Relaxed crystal structures

CaAg2SnPo4 (I-42m), relaxed in r2SCAN+rVV10:
{"group": "I-42m", "cell": {"a": 7.051, "c": 12.335}, "sites": [["Ca", "2a", 0, 0, 0], ["Sn", "2b", 0, 0, 0.5], ["Ag", "4d", 0, 0.5, 0.25], ["Po", "8i", 0.2691, 0.2691, 0.1385]]}

TlAg2InTe4 (I-42m), relaxed in r2SCAN+rVV10:
{"group": "I-42m", "cell": {"a": 6.466, "c": 13.003}, "sites": [["Tl", "2a", 0, 0, 0], ["In", "2b", 0, 0, 0.5], ["Ag", "4d", 0, 0.5, 0.25], ["Te", "8i", 0.2552, 0.2552, 0.1314]]}

TlAg2GaTe4 (I-4), relaxed in r2SCAN+rVV10:
{"group": "I-4", "cell": {"a": 6.41, "c": 12.578}, "sites": [["Tl", "2a", 0, 0, 0], ["Ag", "2b", 0, 0, 0.5], ["Ag", "2c", 0, 0.5, 0.25], ["Ga", "2d", 0, 0.5, 0.75], ["Te", "8g", 0.2323, 0.2519, 0.6326]]}
